Relaxed structures from a DFT study of a single Cu adatom on Mo(110) with Al in a quarter of its top layer

They can include metastable forms and reference structures, such as a clean host or a free molecule. Learned potentials proposed many of the starting structures, and made any amorphous part.

A clean slab (Al4Mo60), relaxed in r2SCAN+rVV10 with the first 32 atoms held:
64
Lattice="10.8887 0 0 -3.6296 10.266 0 0 0 22.2" pbc="T T F"
Mo 0 0 2
Mo 2.722 0 2
Mo 5.444 0 2
Mo 8.166 0 2
Mo -0.907 2.567 2
Mo 1.815 2.567 2
Mo 4.537 2.567 2
Mo 7.259 2.567 2
Mo -1.815 5.133 2
Mo 0.907 5.133 2
Mo 3.63 5.133 2
Mo 6.352 5.133 2
Mo -2.722 7.699 2
Mo 0 7.699 2
Mo 2.722 7.699 2
Mo 5.444 7.699 2
Mo 0.907 1.283 4.223
Mo 3.63 1.283 4.223
Mo 6.352 1.283 4.223
Mo 9.074 1.283 4.223
Mo 0 3.85 4.223
Mo 2.722 3.85 4.223
Mo 5.444 3.85 4.223
Mo 8.166 3.85 4.223
Mo -0.907 6.416 4.223
Mo 1.815 6.416 4.223
Mo 4.537 6.416 4.223
Mo 7.259 6.416 4.223
Mo -1.815 8.983 4.223
Mo 0.907 8.983 4.223
Mo 3.63 8.983 4.223
Mo 6.352 8.983 4.223
Mo 1.824 2.58 6.428
Mo 7.269 2.58 6.428
Mo 3.62 5.119 6.428
Mo 9.064 5.119 6.428
Mo 0.01 7.713 6.428
Mo 5.454 7.713 6.428
Mo 1.805 10.252 6.428
Mo 7.249 10.252 6.428
Mo 2.669 0.037 6.482
Mo 8.114 0.037 6.482
Mo -0.855 2.529 6.482
Mo 4.59 2.529 6.482
Mo 0.855 5.17 6.482
Mo 6.299 5.17 6.482
Mo -2.669 7.662 6.482
Mo 2.775 7.662 6.482
Mo 2.722 3.85 8.53
Mo 8.166 3.85 8.53
Mo 0.907 8.983 8.53
Mo 6.352 8.983 8.53
Mo 3.63 1.283 8.57
Mo 9.074 1.283 8.57
Mo 0 3.85 8.57
Mo 5.444 3.85 8.57
Mo 1.815 6.416 8.57
Mo 7.259 6.416 8.57
Mo -1.815 8.983 8.57
Mo 3.63 8.983 8.57
Al 0.907 1.283 8.743
Al 6.352 1.283 8.743
Al -0.907 6.416 8.743
Al 4.537 6.416 8.743

A clean slab (Al4Mo60), relaxed in PBEsol with the first 32 atoms held:
64
Lattice="10.8412 0 0 -3.6138 10.2212 0 0 0 22.1032" pbc="T T F"
Mo 0 0 1.991
Mo 2.71 0 1.991
Mo 5.421 0 1.991
Mo 8.131 0 1.991
Mo -0.903 2.555 1.991
Mo 1.807 2.555 1.991
Mo 4.517 2.555 1.991
Mo 7.228 2.555 1.991
Mo -1.807 5.111 1.991
Mo 0.903 5.111 1.991
Mo 3.614 5.111 1.991
Mo 6.324 5.111 1.991
Mo -2.71 7.666 1.991
Mo 0 7.666 1.991
Mo 2.71 7.666 1.991
Mo 5.421 7.666 1.991
Mo 0.903 1.278 4.204
Mo 3.614 1.278 4.204
Mo 6.324 1.278 4.204
Mo 9.034 1.278 4.204
Mo 0 3.833 4.204
Mo 2.71 3.833 4.204
Mo 5.421 3.833 4.204
Mo 8.131 3.833 4.204
Mo -0.903 6.388 4.204
Mo 1.807 6.388 4.204
Mo 4.517 6.388 4.204
Mo 7.228 6.388 4.204
Mo -1.807 8.944 4.204
Mo 0.903 8.944 4.204
Mo 3.614 8.944 4.204
Mo 6.324 8.944 4.204
Mo 2.661 0.035 6.446
Mo 8.081 0.035 6.446
Mo -0.854 2.52 6.446
Mo 4.567 2.52 6.446
Mo 1.815 2.567 6.398
Mo 7.236 2.567 6.398
Mo 0.854 5.146 6.446
Mo 3.605 5.098 6.398
Mo 6.274 5.146 6.446
Mo 9.026 5.098 6.398
Mo -2.661 7.631 6.446
Mo 2.76 7.631 6.446
Mo 0.009 7.678 6.398
Mo 5.429 7.678 6.398
Mo 1.798 10.209 6.398
Mo 7.219 10.209 6.398
Mo 3.614 1.278 8.521
Mo 9.034 1.278 8.521
Mo 0 3.833 8.521
Mo 2.71 3.833 8.488
Mo 5.421 3.833 8.521
Mo 8.131 3.833 8.488
Mo 1.807 6.388 8.521
Mo 7.228 6.388 8.521
Mo -1.807 8.944 8.521
Mo 0.903 8.944 8.488
Mo 3.614 8.944 8.521
Mo 6.324 8.944 8.488
Al 0.903 1.278 8.719
Al 6.324 1.278 8.719
Al -0.903 6.388 8.719
Al 4.517 6.388 8.719

A clean slab (Al4Mo60), relaxed in RPBE with the first 32 atoms held:
64
Lattice="10.9981 0 0 -3.666 10.3691 0 0 0 22.4231" pbc="T T F"
Mo 0 0 2.02
Mo 2.749 0 2.02
Mo 5.499 0 2.02
Mo 8.249 0 2.02
Mo -0.916 2.592 2.02
Mo 1.833 2.592 2.02
Mo 4.583 2.592 2.02
Mo 7.332 2.592 2.02
Mo -1.833 5.185 2.02
Mo 0.916 5.185 2.02
Mo 3.666 5.185 2.02
Mo 6.416 5.185 2.02
Mo -2.749 7.777 2.02
Mo 0 7.777 2.02
Mo 2.75 7.777 2.02
Mo 5.499 7.777 2.02
Mo 0.916 1.296 4.265
Mo 3.666 1.296 4.265
Mo 6.416 1.296 4.265
Mo 9.165 1.296 4.265
Mo 0 3.888 4.265
Mo 2.749 3.888 4.265
Mo 5.499 3.888 4.265
Mo 8.249 3.888 4.265
Mo -0.916 6.481 4.265
Mo 1.833 6.481 4.265
Mo 4.582 6.481 4.265
Mo 7.332 6.481 4.265
Mo -1.833 9.073 4.265
Mo 0.916 9.073 4.265
Mo 3.666 9.073 4.265
Mo 6.416 9.073 4.265
Mo 2.695 0.039 6.547
Mo 8.194 0.039 6.547
Mo -0.862 2.554 6.547
Mo 1.843 2.606 6.492
Mo 4.637 2.554 6.547
Mo 7.342 2.606 6.492
Mo 0.862 5.223 6.547
Mo 3.656 5.17 6.492
Mo 6.361 5.223 6.547
Mo 9.155 5.17 6.492
Mo -2.695 7.738 6.547
Mo 2.804 7.738 6.547
Mo 0.01 7.791 6.492
Mo 5.509 7.791 6.492
Mo 1.823 10.355 6.492
Mo 7.322 10.355 6.492
Mo 3.666 1.296 8.649
Mo 9.165 1.296 8.649
Mo 0 3.888 8.649
Mo 2.749 3.888 8.607
Mo 5.499 3.888 8.649
Mo 8.249 3.888 8.607
Mo 1.833 6.481 8.649
Mo 7.332 6.481 8.649
Mo -1.833 9.073 8.649
Mo 0.916 9.073 8.607
Mo 3.666 9.073 8.649
Mo 6.416 9.073 8.607
Al 0.916 1.296 8.837
Al 6.416 1.296 8.837
Al -0.916 6.481 8.837
Al 4.582 6.481 8.837
